Relaxed structures from a DFT study of the hcp Ru(0001) / 3.5 S atoms per nm² / hcp Ru(0001) junction

They can include metastable forms and reference structures, such as a clean host or a free molecule. Learned potentials proposed many of the starting structures, and made any amorphous part.

The stack (Ru87S2), relaxed in r2SCAN under constraints:
89
Lattice="8.1127 0 0 -4.0563 7.0258 0 0 0 33" pbc="T T F"
Ru 0 1.561 6.5
Ru 2.704 1.561 6.5
Ru 5.408 1.561 6.5
Ru -1.352 3.903 6.5
Ru 1.352 3.903 6.5
Ru 4.056 3.903 6.5
Ru -2.704 6.245 6.5
Ru 0 6.245 6.5
Ru 2.704 6.245 6.5
Ru 0 0 8.631
Ru 2.704 0 8.631
Ru 5.408 0 8.631
Ru -1.352 2.342 8.631
Ru 1.352 2.342 8.631
Ru 4.056 2.342 8.631
Ru -2.704 4.684 8.631
Ru 0 4.684 8.631
Ru 2.704 4.684 8.631
Ru 2.708 1.559 10.743
Ru 5.417 1.554 10.745
Ru -1.342 3.898 10.745
Ru 4.056 3.902 10.749
Ru -2.701 6.242 10.743
Ru 0.002 1.559 10.768
Ru 1.351 3.902 10.767
Ru 0.01 6.238 10.751
Ru 2.705 6.246 10.766
Ru 5.399 0.004 12.921
Ru -1.347 2.34 12.896
Ru 1.363 2.342 12.9
Ru 4.067 2.331 12.884
Ru -2.688 4.681 12.884
Ru -0.008 4.691 12.923
Ru 2.703 4.685 12.885
Ru -4.05 7.016 12.902
Ru -1.348 7.024 12.871
Ru 0.006 1.555 14.981
Ru 2.729 1.552 14.993
Ru 5.438 1.561 15.012
Ru -1.337 3.874 15.015
Ru 1.334 3.88 14.998
Ru 4.059 3.9 14.978
Ru -2.685 6.227 14.994
Ru 2.713 6.269 14.998
Ru 0.034 6.225 15.112
Ru 0.032 0.005 17.123
Ru 2.58 0.074 17.142
Ru 1.368 2.312 17.123
Ru 3.971 2.369 17.138
Ru 2.748 4.66 17.127
Ru 5.342 4.749 17.137
S 6.355 2.583 17.235
S 0.816 5.771 17.178
Ru -0.012 6.252 19.21
Ru -0.04 1.584 19.271
Ru 2.687 1.578 19.286
Ru 5.381 1.588 19.298
Ru -1.389 3.914 19.295
Ru 1.3 3.911 19.269
Ru 4.022 3.924 19.305
Ru -2.726 6.254 19.287
Ru 2.671 6.287 19.269
Ru 2.663 0.025 21.42
Ru 5.364 0.024 21.383
Ru 8.07 0.02 21.385
Ru 1.314 2.371 21.386
Ru 4.02 2.357 21.413
Ru 6.73 2.36 21.402
Ru -0.042 4.712 21.382
Ru 2.66 4.711 21.402
Ru 5.378 4.71 21.413
Ru -0.038 1.583 23.517
Ru 2.667 1.583 23.517
Ru 5.371 1.583 23.517
Ru -1.39 3.925 23.517
Ru 1.314 3.925 23.517
Ru 4.019 3.925 23.517
Ru -2.742 6.267 23.517
Ru -0.038 6.267 23.517
Ru 2.667 6.267 23.517
Ru 2.667 0.022 25.648
Ru 5.371 0.022 25.648
Ru 8.075 0.022 25.648
Ru 1.314 2.364 25.648
Ru 4.019 2.364 25.648
Ru 6.723 2.364 25.648
Ru -0.038 4.706 25.648
Ru 2.667 4.706 25.648
Ru 5.371 4.706 25.648

The stack (Ru89S2), relaxed in r2SCAN under constraints:
91
Lattice="8.1127 0 0 -4.0563 7.0258 0 0 0 33" pbc="T T F"
Ru 0 1.561 6.5
Ru 2.704 1.561 6.5
Ru 5.408 1.561 6.5
Ru -1.352 3.903 6.5
Ru 1.352 3.903 6.5
Ru 4.056 3.903 6.5
Ru -2.704 6.245 6.5
Ru 0 6.245 6.5
Ru 2.704 6.245 6.5
Ru 0 0 8.631
Ru 2.704 0 8.631
Ru 5.408 0 8.631
Ru -1.352 2.342 8.631
Ru 1.352 2.342 8.631
Ru 4.056 2.342 8.631
Ru -2.704 4.684 8.631
Ru 0 4.684 8.631
Ru 2.704 4.684 8.631
Ru 0.013 1.554 10.741
Ru 5.401 1.551 10.736
Ru 4.056 3.898 10.747
Ru -2.698 6.24 10.749
Ru 0.003 6.255 10.75
Ru 2.709 6.251 10.747
Ru 2.705 1.558 10.764
Ru -1.355 3.903 10.762
Ru 1.351 3.897 10.752
Ru 5.42 0.01 12.918
Ru 1.365 2.337 12.896
Ru 4.064 2.327 12.903
Ru 6.767 2.287 12.872
Ru 0.024 4.714 12.892
Ru 2.682 4.703 12.873
Ru 5.394 4.696 12.869
Ru -4.034 7.016 12.912
Ru -1.338 7.023 12.921
S -0.876 3.592 14.645
Ru 3.928 3.876 14.914
Ru -2.673 6.269 15.003
Ru 0.062 1.502 15.097
Ru 5.412 1.529 15.074
Ru 2.736 1.556 15.075
Ru 1.405 3.913 15.092
Ru 2.736 6.244 15.071
Ru 0.06 6.31 15.089
Ru -2.264 4.026 16.324
Ru 2.866 0.059 17.222
Ru -4.04 7.016 17.229
Ru 4.087 2.318 17.331
Ru 1.448 2.371 17.274
Ru 2.713 4.676 17.275
Ru 1.441 7.024 17.318
Ru 0.205 4.712 17.372
Ru -1.113 2.217 17.456
S -2.628 5.415 17.928
Ru 4.143 0.829 19.492
Ru 6.848 0.795 19.532
Ru 2.8 3.144 19.494
Ru 0.1 3.15 19.517
Ru 5.492 3.154 19.502
Ru 1.441 5.478 19.504
Ru 1.443 0.819 19.552
Ru -1.192 5.527 19.601
Ru 4.069 5.516 19.611
Ru 1.449 2.363 21.643
Ru 4.163 2.378 21.647
Ru 0.089 0.039 21.674
Ru 2.804 0.046 21.672
Ru 5.495 0.029 21.67
Ru -1.265 2.379 21.655
Ru -2.607 4.705 21.676
Ru 0.11 4.701 21.691
Ru 2.779 4.695 21.684
Ru 1.447 0.807 23.786
Ru 4.151 0.807 23.786
Ru 6.855 0.807 23.786
Ru 0.095 3.149 23.786
Ru 2.799 3.149 23.786
Ru 5.503 3.149 23.786
Ru -1.257 5.491 23.786
Ru 1.447 5.491 23.786
Ru 4.151 5.491 23.786
Ru 0.095 0.026 25.917
Ru 2.799 0.026 25.917
Ru 5.503 0.026 25.917
Ru -1.257 2.368 25.917
Ru 1.447 2.368 25.917
Ru 4.151 2.368 25.917
Ru -2.609 4.71 25.917
Ru 0.095 4.71 25.917
Ru 2.799 4.71 25.917

The stack (Ru89S2), relaxed in r2SCAN under constraints:
91
Lattice="8.1127 0 0 -4.0563 7.0258 0 0 0 33" pbc="T T F"
Ru 0 1.561 6.5
Ru 2.704 1.561 6.5
Ru 5.408 1.561 6.5
Ru -1.352 3.903 6.5
Ru 1.352 3.903 6.5
Ru 4.056 3.903 6.5
Ru -2.704 6.245 6.5
Ru 0 6.245 6.5
Ru 2.704 6.245 6.5
Ru 0 0 8.631
Ru 2.704 0 8.631
Ru 5.408 0 8.631
Ru -1.352 2.342 8.631
Ru 1.352 2.342 8.631
Ru 4.056 2.342 8.631
Ru -2.704 4.684 8.631
Ru 0 4.684 8.631
Ru 2.704 4.684 8.631
Ru 2.681 1.537 10.724
Ru 4.066 3.935 10.724
Ru -0.007 1.556 10.757
Ru 5.417 1.555 10.758
Ru -1.352 3.902 10.766
Ru 1.343 3.907 10.752
Ru -2.696 6.239 10.765
Ru 0 6.243 10.765
Ru 2.705 6.253 10.758
Ru 3.958 2.399 12.754
Ru 1.364 2.341 12.875
Ru -1.337 2.362 12.948
Ru -2.683 4.688 12.921
Ru 0.008 4.679 12.918
Ru 2.712 4.674 12.874
Ru -4.044 7.019 12.905
Ru -1.343 7.007 12.92
Ru 1.342 7.003 12.948
S 5.058 1.766 14.511
Ru 0.177 1.591 15.005
Ru 2.765 6.078 15.005
Ru 2.751 1.541 15.101
Ru 1.394 3.878 15.079
Ru 4.096 3.872 15.099
Ru -1.298 3.965 15.108
Ru -2.675 6.228 15.086
Ru -0.028 6.166 15.109
S 6.487 0.939 16.08
Ru 2.683 0.029 17.268
Ru 1.397 2.357 17.312
Ru 2.714 4.636 17.31
Ru 0.042 4.658 17.271
Ru 5.371 4.684 17.268
Ru -4.007 6.997 17.35
Ru 4.005 2.371 17.427
Ru -1.337 2.553 17.481
Ru 1.175 6.906 17.48
Ru 1.349 0.767 19.493
Ru 4.044 0.771 19.531
Ru 6.765 0.777 19.545
Ru 0.035 3.121 19.543
Ru 2.72 3.114 19.513
Ru 5.41 3.137 19.53
Ru 1.37 5.436 19.544
Ru -1.346 5.461 19.53
Ru 4.066 5.473 19.492
Ru -2.699 4.684 21.636
Ru 0.007 4.68 21.638
Ru -4.051 7.023 21.649
Ru -1.349 7.021 21.636
Ru -1.344 2.338 21.658
Ru 1.364 2.332 21.653
Ru 4.063 2.338 21.665
Ru 2.719 4.678 21.653
Ru 1.36 7.021 21.657
Ru 1.36 0.776 23.772
Ru 4.064 0.776 23.772
Ru 6.768 0.776 23.772
Ru 0.008 3.118 23.772
Ru 2.712 3.118 23.772
Ru 5.416 3.118 23.772
Ru -1.345 5.46 23.772
Ru 1.36 5.46 23.772
Ru 4.064 5.46 23.772
Ru -1.345 2.338 25.903
Ru 1.36 2.338 25.903
Ru 4.064 2.338 25.903
Ru -2.697 4.68 25.903
Ru 0.008 4.68 25.903
Ru 2.712 4.68 25.903
Ru -4.049 7.022 25.903
Ru -1.345 7.022 25.903
Ru 1.36 7.022 25.903

One of the parted halves (Ru43S2), relaxed in r2SCAN with the first 18 atoms held:
45
Lattice="8.1127 0 0 -4.0563 7.0258 0 0 0 33" pbc="T T F"
Ru 0 1.561 6.5
Ru 2.704 1.561 6.5
Ru 5.408 1.561 6.5
Ru -1.352 3.903 6.5
Ru 1.352 3.903 6.5
Ru 4.056 3.903 6.5
Ru -2.704 6.245 6.5
Ru 0 6.245 6.5
Ru 2.704 6.245 6.5
Ru 0 0 8.631
Ru 2.704 0 8.631
Ru 5.408 0 8.631
Ru -1.352 2.342 8.631
Ru 1.352 2.342 8.631
Ru 4.056 2.342 8.631
Ru -2.704 4.684 8.631
Ru 0 4.684 8.631
Ru 2.704 4.684 8.631
Ru 0 1.573 10.745
Ru 5.419 1.554 10.747
Ru -2.694 6.238 10.749
Ru 2.71 6.258 10.739
Ru 2.705 1.55 10.754
Ru -1.353 3.919 10.796
Ru 1.356 3.914 10.758
Ru 4.071 3.905 10.753
Ru 0 6.235 10.765
Ru 4.071 2.33 12.845
Ru 2.739 4.686 12.811
Ru 0.017 0.047 12.892
Ru 1.375 2.354 12.874
Ru 6.741 2.35 12.857
Ru 5.347 4.637 12.927
Ru -1.35 7 12.907
Ru 1.34 7.011 12.92
Ru -0.001 4.617 12.985
Ru 5.373 1.477 14.938
Ru 2.735 6.409 14.944
Ru 2.747 1.496 14.956
Ru 0.025 1.607 14.976
Ru 1.805 3.842 14.996
Ru 0.016 6.318 14.98
Ru -2.726 6.448 14.964
S 4.206 4.385 15.213
S -0.417 3.985 15.28

One of the parted halves (Ru45), relaxed in r2SCAN with the first 18 atoms held:
45
Lattice="8.1127 0 0 -4.0563 7.0258 0 0 0 33" pbc="T T F"
Ru 0.061 1.532 23.607
Ru 2.766 1.532 23.607
Ru 5.47 1.532 23.607
Ru -1.291 3.874 23.607
Ru 1.414 3.874 23.607
Ru 4.118 3.874 23.607
Ru -2.643 6.216 23.607
Ru 0.061 6.216 23.607
Ru 2.766 6.216 23.607
Ru -1.291 2.313 25.738
Ru 1.414 2.313 25.738
Ru 4.118 2.313 25.738
Ru -2.643 4.655 25.738
Ru 0.061 4.655 25.738
Ru 2.766 4.655 25.738
Ru -3.995 6.997 25.738
Ru -1.291 6.997 25.738
Ru 1.414 6.997 25.738
Ru -1.29 2.314 17.277
Ru 1.414 2.314 17.277
Ru 4.118 2.314 17.277
Ru -2.643 4.656 17.277
Ru 0.062 4.656 17.278
Ru 2.765 4.656 17.278
Ru -3.994 6.998 17.278
Ru -1.291 6.998 17.278
Ru 1.413 6.998 17.277
Ru 0.061 1.533 19.329
Ru 2.766 1.533 19.329
Ru 5.47 1.533 19.329
Ru -1.291 3.875 19.329
Ru 1.414 3.875 19.33
Ru 4.118 3.875 19.329
Ru -2.643 6.216 19.329
Ru 0.061 6.217 19.329
Ru 2.766 6.217 19.329
Ru -1.291 2.316 21.476
Ru 1.413 2.316 21.476
Ru 4.118 2.316 21.476
Ru -2.643 4.658 21.476
Ru 0.062 4.658 21.477
Ru 2.766 4.658 21.476
Ru -3.995 7 21.476
Ru -1.291 6.999 21.476
Ru 1.414 7 21.476

One of the parted halves (Ru34S2), relaxed in r2SCAN with the first 18 atoms held:
36
Lattice="8.1127 0 0 -4.0563 7.0258 0 0 0 33" pbc="T T F"
Ru 0 1.561 6.5
Ru 2.704 1.561 6.5
Ru 5.408 1.561 6.5
Ru -1.352 3.903 6.5
Ru 1.352 3.903 6.5
Ru 4.056 3.903 6.5
Ru -2.704 6.245 6.5
Ru 0 6.245 6.5
Ru 2.704 6.245 6.5
Ru 0 0 8.631
Ru 2.704 0 8.631
Ru 5.408 0 8.631
Ru -1.352 2.342 8.631
Ru 1.352 2.342 8.631
Ru 4.056 2.342 8.631
Ru -2.704 4.684 8.631
Ru 0 4.684 8.631
Ru 2.704 4.684 8.631
Ru 1.385 3.897 10.695
Ru 4.038 3.903 10.701
Ru -2.743 6.216 10.715
Ru 0.031 6.228 10.726
Ru 2.702 1.528 10.759
Ru -0.031 1.577 10.753
Ru 5.402 1.601 10.755
Ru -1.363 3.976 10.796
Ru 2.713 6.204 10.758
Ru -0.046 0.097 12.785
Ru 5.433 0.127 12.808
Ru 1.372 2.155 12.82
Ru 3.977 2.237 12.841
Ru 6.75 2.293 12.827
Ru -1.328 6.944 12.806
Ru 0.571 4.788 12.923
S -1.644 4.598 13.223
S 2.47 3.795 13.96

One of the parted halves (Ru54), relaxed in r2SCAN with the first 18 atoms held:
54
Lattice="8.1127 0 0 -4.0563 7.0258 0 0 0 33" pbc="T T F"
Ru 0.061 1.532 23.607
Ru 2.766 1.532 23.607
Ru 5.47 1.532 23.607
Ru -1.291 3.874 23.607
Ru 1.414 3.874 23.607
Ru 4.118 3.874 23.607
Ru -2.643 6.216 23.607
Ru 0.061 6.216 23.607
Ru 2.766 6.216 23.607
Ru -1.291 2.313 25.738
Ru 1.414 2.313 25.738
Ru 4.118 2.313 25.738
Ru -2.643 4.655 25.738
Ru 0.061 4.655 25.738
Ru 2.766 4.655 25.738
Ru -3.995 6.997 25.738
Ru -1.291 6.997 25.738
Ru 1.414 6.997 25.738
Ru 0.061 1.534 15.159
Ru 2.765 1.534 15.159
Ru 5.47 1.534 15.159
Ru -1.291 3.876 15.159
Ru 1.413 3.876 15.159
Ru 4.118 3.876 15.159
Ru -2.643 6.218 15.158
Ru 0.061 6.218 15.159
Ru 2.765 6.218 15.159
Ru -1.291 2.314 17.2
Ru 1.413 2.314 17.2
Ru 4.117 2.314 17.2
Ru -2.643 4.656 17.2
Ru 0.061 4.656 17.201
Ru 2.765 4.656 17.2
Ru -3.995 6.998 17.2
Ru -1.291 6.998 17.2
Ru 1.413 6.998 17.2
Ru 0.061 1.534 19.336
Ru 2.766 1.534 19.336
Ru 5.47 1.534 19.336
Ru -1.291 3.876 19.336
Ru 1.413 3.876 19.337
Ru 4.118 3.876 19.336
Ru -2.643 6.218 19.336
Ru 0.061 6.218 19.336
Ru 2.765 6.218 19.337
Ru -1.291 2.313 21.491
Ru 1.413 2.313 21.491
Ru 4.118 2.313 21.491
Ru -2.643 4.655 21.491
Ru 0.061 4.655 21.491
Ru 2.765 4.655 21.491
Ru -3.995 6.997 21.491
Ru -1.291 6.997 21.491
Ru 1.414 6.997 21.491

One of the parted halves (Ru43S), relaxed in r2SCAN with the first 18 atoms held:
44
Lattice="8.1127 0 0 -4.0563 7.0258 0 0 0 33" pbc="T T F"
Ru 0 1.561 6.5
Ru 2.704 1.561 6.5
Ru 5.408 1.561 6.5
Ru -1.352 3.903 6.5
Ru 1.352 3.903 6.5
Ru 4.056 3.903 6.5
Ru -2.704 6.245 6.5
Ru 0 6.245 6.5
Ru 2.704 6.245 6.5
Ru 0 0 8.631
Ru 2.704 0 8.631
Ru 5.408 0 8.631
Ru -1.352 2.342 8.631
Ru 1.352 2.342 8.631
Ru 4.056 2.342 8.631
Ru -2.704 4.684 8.631
Ru 0 4.684 8.631
Ru 2.704 4.684 8.631
Ru -0.007 1.569 10.748
Ru 1.358 3.91 10.748
Ru -2.703 6.244 10.746
Ru 2.708 1.563 10.755
Ru 5.413 1.558 10.761
Ru -1.349 3.908 10.767
Ru 4.059 3.907 10.76
Ru 0.001 6.239 10.768
Ru 2.703 6.246 10.75
Ru 5.381 4.683 12.847
Ru 0.005 0.014 12.899
Ru 1.362 2.351 12.879
Ru 4.071 2.376 12.897
Ru 6.736 2.357 12.876
Ru -0.011 4.646 12.935
Ru 2.756 4.667 12.879
Ru -1.359 7.024 12.891
Ru 1.333 7.01 12.902
Ru 5.392 1.439 14.939
Ru 2.708 1.535 14.939
Ru 2.705 6.278 14.909
Ru -0.004 1.534 14.969
Ru 1.644 3.886 14.972
Ru -0.006 6.34 14.966
Ru -2.729 6.41 14.951
S -0.624 3.992 15.151

One of the parted halves (Ru45S), relaxed in r2SCAN with the first 18 atoms held:
46
Lattice="8.1127 0 0 -4.0563 7.0258 0 0 0 33" pbc="T T F"
Ru 0.061 1.532 23.607
Ru 2.766 1.532 23.607
Ru 5.47 1.532 23.607
Ru -1.291 3.874 23.607
Ru 1.414 3.874 23.607
Ru 4.118 3.874 23.607
Ru -2.643 6.216 23.607
Ru 0.061 6.216 23.607
Ru 2.766 6.216 23.607
Ru -1.291 2.313 25.738
Ru 1.414 2.313 25.738
Ru 4.118 2.313 25.738
Ru -2.643 4.655 25.738
Ru 0.061 4.655 25.738
Ru 2.766 4.655 25.738
Ru -3.995 6.997 25.738
Ru -1.291 6.997 25.738
Ru 1.414 6.997 25.738
S -2.642 6.212 15.608
Ru 2.835 0.011 17.22
Ru 8.105 0.011 17.219
Ru -2.642 4.575 17.222
Ru -1.29 2.313 17.278
Ru 4.118 2.313 17.279
Ru 1.414 2.353 17.289
Ru 0.098 4.635 17.289
Ru 2.729 4.635 17.289
Ru 1.414 7.001 17.278
Ru 0.064 1.528 19.325
Ru 2.764 1.528 19.325
Ru 5.47 1.533 19.338
Ru -1.291 3.878 19.328
Ru 1.414 3.874 19.331
Ru 4.119 3.878 19.328
Ru 0.058 6.215 19.326
Ru 2.769 6.215 19.326
Ru -2.643 6.215 19.355
Ru -1.289 2.315 21.466
Ru 1.414 2.317 21.494
Ru 4.116 2.315 21.466
Ru -2.643 4.657 21.476
Ru 0.063 4.656 21.493
Ru 2.764 4.656 21.493
Ru -3.994 6.998 21.476
Ru -1.291 6.998 21.476
Ru 1.414 6.996 21.467

One of the parted halves (Ru45), relaxed in r2SCAN with the first 18 atoms held:
45
Lattice="8.1127 0 0 -4.0563 7.0258 0 0 0 33" pbc="T T F"
Ru 0 1.561 6.5
Ru 2.704 1.561 6.5
Ru 5.408 1.561 6.5
Ru -1.352 3.903 6.5
Ru 1.352 3.903 6.5
Ru 4.056 3.903 6.5
Ru -2.704 6.245 6.5
Ru 0 6.245 6.5
Ru 2.704 6.245 6.5
Ru 0 0 8.631
Ru 2.704 0 8.631
Ru 5.408 0 8.631
Ru -1.352 2.342 8.631
Ru 1.352 2.342 8.631
Ru 4.056 2.342 8.631
Ru -2.704 4.684 8.631
Ru 0 4.684 8.631
Ru 2.704 4.684 8.631
Ru 0 1.558 10.762
Ru 2.704 1.558 10.762
Ru 5.408 1.559 10.762
Ru -1.352 3.9 10.762
Ru 1.352 3.9 10.762
Ru 4.056 3.9 10.762
Ru -2.704 6.242 10.762
Ru 0 6.242 10.761
Ru 2.704 6.242 10.762
Ru 0 0 12.909
Ru 2.704 0 12.909
Ru 5.408 0 12.909
Ru -1.352 2.342 12.909
Ru 1.352 2.342 12.909
Ru 4.056 2.342 12.909
Ru -2.704 4.684 12.909
Ru 0 4.684 12.909
Ru 2.704 4.683 12.909
Ru 0 1.56 14.96
Ru 2.704 1.56 14.96
Ru 5.408 1.56 14.961
Ru -1.352 3.902 14.961
Ru 1.352 3.902 14.961
Ru 4.056 3.902 14.96
Ru -2.704 6.244 14.96
Ru 0 6.244 14.96
Ru 2.704 6.244 14.961

One of the parted halves (Ru43S2), relaxed in r2SCAN with the first 18 atoms held:
45
Lattice="8.1127 0 0 -4.0563 7.0258 0 0 0 33" pbc="T T F"
Ru 0.061 1.532 23.607
Ru 2.766 1.532 23.607
Ru 5.47 1.532 23.607
Ru -1.291 3.874 23.607
Ru 1.414 3.874 23.607
Ru 4.118 3.874 23.607
Ru -2.643 6.216 23.607
Ru 0.061 6.216 23.607
Ru 2.766 6.216 23.607
Ru -1.291 2.313 25.738
Ru 1.414 2.313 25.738
Ru 4.118 2.313 25.738
Ru -2.643 4.655 25.738
Ru 0.061 4.655 25.738
Ru 2.766 4.655 25.738
Ru -3.995 6.997 25.738
Ru -1.291 6.997 25.738
Ru 1.414 6.997 25.738
S 4.365 4.59 16.863
S -0.357 4.651 17.164
Ru 2.151 4.732 17.244
Ru 4.087 6.967 17.246
Ru 2.803 0.062 17.277
Ru 5.46 0.131 17.26
Ru -1.251 2.21 17.284
Ru 1.4 2.161 17.307
Ru 4.087 2.275 17.257
Ru 0.049 1.5 19.339
Ru 2.777 1.537 19.322
Ru 5.474 1.589 19.328
Ru -1.246 3.929 19.331
Ru 4.109 3.965 19.262
Ru 1.385 3.86 19.441
Ru -2.64 6.218 19.385
Ru 0.06 6.213 19.368
Ru 2.744 6.221 19.365
Ru -1.3 2.318 21.496
Ru 1.409 2.294 21.505
Ru 4.121 2.33 21.467
Ru -2.647 4.647 21.451
Ru 0.05 4.65 21.491
Ru 2.761 4.651 21.482
Ru -3.993 6.992 21.49
Ru -1.293 7.001 21.483
Ru 1.41 7.015 21.47

One of the parted halves (Ru45S), relaxed in r2SCAN with the first 18 atoms held:
46
Lattice="8.1127 0 0 -4.0563 7.0258 0 0 0 33" pbc="T T F"
Ru 0 1.561 6.5
Ru 2.704 1.561 6.5
Ru 5.408 1.561 6.5
Ru -1.352 3.903 6.5
Ru 1.352 3.903 6.5
Ru 4.056 3.903 6.5
Ru -2.704 6.245 6.5
Ru 0 6.245 6.5
Ru 2.704 6.245 6.5
Ru 0 0 8.631
Ru 2.704 0 8.631
Ru 5.408 0 8.631
Ru -1.352 2.342 8.631
Ru 1.352 2.342 8.631
Ru 4.056 2.342 8.631
Ru -2.704 4.684 8.631
Ru 0 4.684 8.631
Ru 2.704 4.684 8.631
Ru 0.001 1.56 10.745
Ru 2.702 1.56 10.744
Ru 1.352 3.9 10.744
Ru 5.408 1.559 10.762
Ru -1.351 3.901 10.772
Ru 4.054 3.901 10.772
Ru -2.704 6.246 10.771
Ru 0 6.244 10.762
Ru 2.704 6.244 10.762
Ru 2.708 0.001 12.913
Ru 5.408 0.001 12.882
Ru 8.109 0.001 12.913
Ru 1.352 2.343 12.906
Ru 4.057 2.339 12.91
Ru 6.759 2.339 12.91
Ru -2.704 4.683 12.9
Ru 0.002 4.688 12.913
Ru 2.702 4.688 12.913
Ru 0.036 1.581 14.949
Ru 2.667 1.583 14.949
Ru 1.352 3.863 14.949
Ru 5.409 1.644 15.016
Ru -1.352 3.904 14.96
Ru 4.055 3.904 14.96
Ru -2.704 6.243 14.961
Ru -0.071 6.205 15.019
Ru 2.776 6.205 15.019
S 5.409 0.007 16.626

One of the parted halves (Ru43S), relaxed in r2SCAN with the first 18 atoms held:
44
Lattice="8.1127 0 0 -4.0563 7.0258 0 0 0 33" pbc="T T F"
Ru 0.061 1.532 23.607
Ru 2.766 1.532 23.607
Ru 5.47 1.532 23.607
Ru -1.291 3.874 23.607
Ru 1.414 3.874 23.607
Ru 4.118 3.874 23.607
Ru -2.643 6.216 23.607
Ru 0.061 6.216 23.607
Ru 2.766 6.216 23.607
Ru -1.291 2.313 25.738
Ru 1.414 2.313 25.738
Ru 4.118 2.313 25.738
Ru -2.643 4.655 25.738
Ru 0.061 4.655 25.738
Ru 2.766 4.655 25.738
Ru -3.995 6.997 25.738
Ru -1.291 6.997 25.738
Ru 1.414 6.997 25.738
S 0.788 4.566 17.088
Ru 2.748 0.094 17.3
Ru 1.408 2.219 17.273
Ru 6.797 2.15 17.288
Ru 4.118 2.281 17.329
Ru 3.056 4.673 17.266
Ru -3.991 7.024 17.299
Ru 1.409 7.025 17.269
Ru 0.055 1.534 19.348
Ru 2.747 1.549 19.336
Ru 5.474 1.519 19.34
Ru 1.403 3.912 19.305
Ru -2.628 6.182 19.341
Ru -1.318 3.875 19.391
Ru 4.169 3.891 19.359
Ru 0.037 6.201 19.362
Ru 2.776 6.207 19.36
Ru -1.289 2.315 21.492
Ru 1.414 2.32 21.47
Ru 4.117 2.313 21.488
Ru 2.772 4.648 21.491
Ru -2.64 4.651 21.478
Ru 0.064 4.65 21.471
Ru -3.991 6.996 21.483
Ru -1.286 7.001 21.477
Ru 1.406 6.989 21.49

One of the parted halves (Ru45S2), relaxed in r2SCAN with the first 18 atoms held:
47
Lattice="8.1127 0 0 -4.0563 7.0258 0 0 0 33" pbc="T T F"
Ru 0 1.561 6.5
Ru 2.704 1.561 6.5
Ru 5.408 1.561 6.5
Ru -1.352 3.903 6.5
Ru 1.352 3.903 6.5
Ru 4.056 3.903 6.5
Ru -2.704 6.245 6.5
Ru 0 6.245 6.5
Ru 2.704 6.245 6.5
Ru 0 0 8.631
Ru 2.704 0 8.631
Ru 5.408 0 8.631
Ru -1.352 2.342 8.631
Ru 1.352 2.342 8.631
Ru 4.056 2.342 8.631
Ru -2.704 4.684 8.631
Ru 0 4.684 8.631
Ru 2.704 4.684 8.631
Ru 5.409 1.556 10.748
Ru 0.002 6.245 10.749
Ru 2.703 6.245 10.749
Ru 0 1.559 10.761
Ru 2.705 1.559 10.762
Ru -1.351 3.902 10.77
Ru 1.352 3.903 10.761
Ru 4.056 3.902 10.77
Ru -2.704 6.245 10.768
Ru 5.409 0 12.901
Ru -1.353 2.347 12.909
Ru 1.353 2.342 12.904
Ru 4.059 2.347 12.909
Ru -2.703 4.683 12.876
Ru -0.006 4.682 12.911
Ru 2.711 4.682 12.911
Ru -4.051 7.021 12.908
Ru -1.355 7.02 12.909
Ru 0.04 1.583 14.948
Ru 2.666 1.583 14.947
Ru 1.353 3.856 14.949
Ru 5.409 1.566 14.983
Ru -1.294 3.87 15.016
Ru 4.002 3.87 15.016
Ru -0.003 6.242 14.985
Ru 2.71 6.242 14.984
Ru -2.703 6.309 15.014
S -2.702 4.686 16.649
S 5.411 0.004 16.686

One of the parted halves (Ru43), relaxed in r2SCAN with the first 18 atoms held:
43
Lattice="8.1127 0 0 -4.0563 7.0258 0 0 0 33" pbc="T T F"
Ru 0.061 1.532 23.607
Ru 2.766 1.532 23.607
Ru 5.47 1.532 23.607
Ru -1.291 3.874 23.607
Ru 1.414 3.874 23.607
Ru 4.118 3.874 23.607
Ru -2.643 6.216 23.607
Ru 0.061 6.216 23.607
Ru 2.766 6.216 23.607
Ru -1.291 2.313 25.738
Ru 1.414 2.313 25.738
Ru 4.118 2.313 25.738
Ru -2.643 4.655 25.738
Ru 0.061 4.655 25.738
Ru 2.766 4.655 25.738
Ru -3.995 6.997 25.738
Ru -1.291 6.997 25.738
Ru 1.414 6.997 25.738
Ru 2.765 0.087 17.324
Ru 6.822 2.129 17.305
Ru 1.424 2.287 17.323
Ru 4.108 2.287 17.323
Ru -3.999 7 17.321
Ru 1.418 7 17.322
Ru 2.767 4.565 17.369
Ru 1.346 3.894 19.311
Ru 4.185 3.894 19.31
Ru -2.623 6.191 19.34
Ru 0.041 6.191 19.341
Ru 0.059 1.524 19.356
Ru 2.766 1.546 19.352
Ru 5.472 1.524 19.355
Ru -1.29 3.87 19.367
Ru 2.765 6.187 19.37
Ru -1.29 2.325 21.493
Ru 1.413 2.325 21.477
Ru 4.118 2.325 21.478
Ru 2.766 4.649 21.487
Ru -2.636 4.655 21.478
Ru 0.055 4.655 21.478
Ru -3.985 6.99 21.489
Ru -1.291 6.998 21.496
Ru 1.404 6.99 21.489
